Relaxed point defects in AgCu3In4Te8 (P1)

Each is one defect in a periodic cell, named by the atoms that it adds and removes. Nearby atoms may have rearranged, and its site needn't be the most stable one. Unless it was free, the lattice is the bulk crystal's, which may come from another functional.

One interstitial H atom (Ag3Cu9HIn12Te24, charge +1), loosely relaxed in HSE06:
49
Lattice="-9.3816 -7.0027 -0.0243 -9.383 7.0034 0.0248 3.1276 -1.3808 -11.2093" pbc="T T T"
Ag -3.143 -1.371 -11.185
Ag -6.474 5.452 -11.147
Te -7.701 -3.511 -10.656
Te -1.464 -3.496 -10.683
Te -4.576 3.534 -10.662
In -9.395 -5.566 -9.815
In -6.257 1.462 -9.799
In -12.431 1.464 -9.676
Te -10.814 -0.676 -8.983
Te -4.579 -0.612 -8.971
Te 1.652 -0.635 -8.944
In -12.528 -2.793 -8.383
In -6.252 -2.758 -8.392
In -9.406 4.205 -8.364
Te -10.939 -4.939 -7.567
Te -4.707 -4.939 -7.549
Te -7.812 2.064 -7.549
Cu -9.347 0.068 -6.956
Cu -15.605 0.052 -6.93
Cu -3.094 0.073 -6.942
Te -14.279 -2.089 -6.328
Te -8.029 -2.083 -6.345
Te -1.79 -2.089 -6.348
Cu -9.388 -4.167 -5.646
Cu -3.141 -4.176 -5.635
Cu -6.269 2.826 -5.618
Te -7.882 -6.204 -5.12
Te -10.985 0.811 -5.096
Te -4.724 0.827 -5.083
In -12.496 -1.4 -4.289
In -6.262 -1.375 -4.307
In -0.017 -1.422 -4.299
Te -10.779 -3.503 -3.572
Te -4.553 -3.488 -3.574
Te -7.674 3.499 -3.555
In -15.561 1.338 -2.981
In -3.156 1.442 -2.861
In -9.441 1.455 -2.874
Te -14.13 -0.843 -2.087
Te -1.696 -0.816 -2.147
Te -7.876 -0.739 -2.103
H -7.818 -3.314 -1.512
Cu -3.165 -2.839 -1.512
Cu -9.399 -2.732 -1.507
Cu -6.291 4.169 -1.497
Te -7.829 -4.938 -0.748
Te -11.046 2.213 -0.745
Te -4.788 2.211 -0.749
Ag -12.502 -0.011 -0.02

One interstitial H atom (Ag3Cu9HIn12Te24, atomic moments summing to 0.6 μB), loosely relaxed in HSE06:
49
Lattice="-9.3816 -7.0027 -0.0243 -9.383 7.0034 0.0248 3.1276 -1.3808 -11.2093" pbc="T T T"
Ag -6.436 5.363 -11.112
Te -7.661 -3.567 -10.701
Te -1.542 -3.52 -10.683
Te -4.566 3.421 -10.634
In -9.386 -5.581 -9.833
In -12.518 1.373 -9.79
In -6.28 1.399 -9.797
Te -10.796 -0.677 -8.995
Te -4.599 -0.671 -8.976
Te 1.622 -0.684 -8.949
In -12.506 -2.794 -8.409
In -6.272 -2.816 -8.407
In -0.08 -2.826 -8.408
Te -4.706 -4.973 -7.589
Te -10.934 -4.948 -7.58
Te -7.826 2.069 -7.556
Cu -9.358 0.071 -6.953
Cu -3.117 0.071 -6.958
Cu -15.617 0.028 -6.947
Te -8.025 -2.078 -6.354
Te -14.244 -2.093 -6.34
Te -1.816 -2.092 -6.347
Cu -9.396 -4.156 -5.646
Cu -3.191 -4.172 -5.642
Cu -6.259 2.838 -5.636
Te -7.85 -6.161 -5.124
Te -10.998 0.849 -5.112
Te -4.732 0.825 -5.075
In -12.465 -1.385 -4.274
In -6.284 -1.376 -4.269
In -0.035 -1.342 -4.318
Te -4.592 -3.498 -3.562
Te -7.647 3.619 -3.595
Te -10.735 -3.493 -3.528
In -6.27 -5.621 -2.886
In -3.13 1.446 -2.865
In -9.396 1.558 -2.917
Te -14.108 -0.801 -2.094
Te -1.702 -0.826 -2.129
Te -7.963 -0.721 -2.113
Cu -9.188 -2.979 -1.451
Cu -3.207 -2.825 -1.497
Cu -6.258 4.207 -1.509
H -7.601 -2.726 -1.334
Te -11.063 2.23 -0.767
Te -4.793 2.211 -0.768
Te -7.921 -5.138 -0.684
Ag -12.453 -0.041 -0.015
Ag -6.305 0.02 -0.025

One interstitial H atom (Ag3Cu9HIn12Te24, charge -1), relaxed in HSE06:
49
Lattice="-9.3816 -7.0027 -0.0243 -9.383 7.0034 0.0248 3.1276 -1.3808 -11.2093" pbc="T T T"
Ag -3.019 -1.486 -11.169
Ag -9.408 -1.377 -11.18
Te -7.718 -3.496 -10.645
Te -4.602 3.481 -10.607
Te -1.24 -3.466 -10.498
In -9.387 -5.568 -9.801
In -3.026 -5.464 -9.824
In -6.297 1.41 -9.805
Te -10.867 -0.655 -8.953
Te -4.593 -0.653 -9.024
Te 1.712 -0.611 -9.034
In -12.552 -2.794 -8.355
In -6.251 -2.797 -8.373
In -9.229 4.326 -7.961
Te -4.667 -4.958 -7.594
Te -10.955 -4.95 -7.548
Te -7.776 1.966 -7.511
Cu -6.237 -6.916 -7
Cu -3.203 0.108 -6.964
Cu -9.387 0.031 -6.928
Te -14.319 -2.085 -6.31
Te -8.013 -2.088 -6.316
Te -2.024 -2.085 -6.334
H -8.264 4.894 -6.269
Cu -9.401 -4.159 -5.621
Cu -3.221 -4.225 -5.584
Cu -6.263 2.792 -5.565
Te -7.799 -6.114 -5.091
Te -10.995 0.799 -5.036
Te -4.717 0.811 -5.007
In -9.185 5.463 -4.668
In -12.546 -1.406 -4.247
In -6.25 -1.407 -4.242
Te -10.801 -3.492 -3.546
Te -4.53 -3.489 -3.484
Te -7.63 3.433 -3.461
In -6.282 -5.565 -2.831
In -3.043 1.328 -2.812
In -9.382 1.381 -2.814
Te -1.456 -0.855 -2.273
Te -14.175 -0.803 -2.054
Te -7.865 -0.822 -2.031
Cu -9.397 -2.829 -1.484
Cu -3.074 -2.688 -1.472
Cu -6.258 4.155 -1.412
Te -11.074 2.213 -0.765
Te -7.892 -4.787 -0.705
Te -4.743 2.172 -0.747
Ag -0.036 -0.038 -0.081
